Relaxed crystal structures

AgVF7 (P21/m), relaxed in r2SCAN+U:
{"group": "P2_1/m", "cell": {"a": 5.875, "b": 5.545, "c": 9.069, "beta": 93.35}, "sites": [["Ag", "2e", 0.7493, 0.75, -0.0018], ["V", "2e", 0.8535, 0.25, 0.6155], ["F", "2a", 0, 0, 0], ["F", "2b", 0.5, 0, 0], ["F", "2c", 0, 0, 0.5], ["F", "4f", 0.7347, 0.0226, 0.7139], ["F", "2e", 0.1175, 0.25, 0.7166], ["F", "2e", 0.6511, 0.25, 0.4695]]}
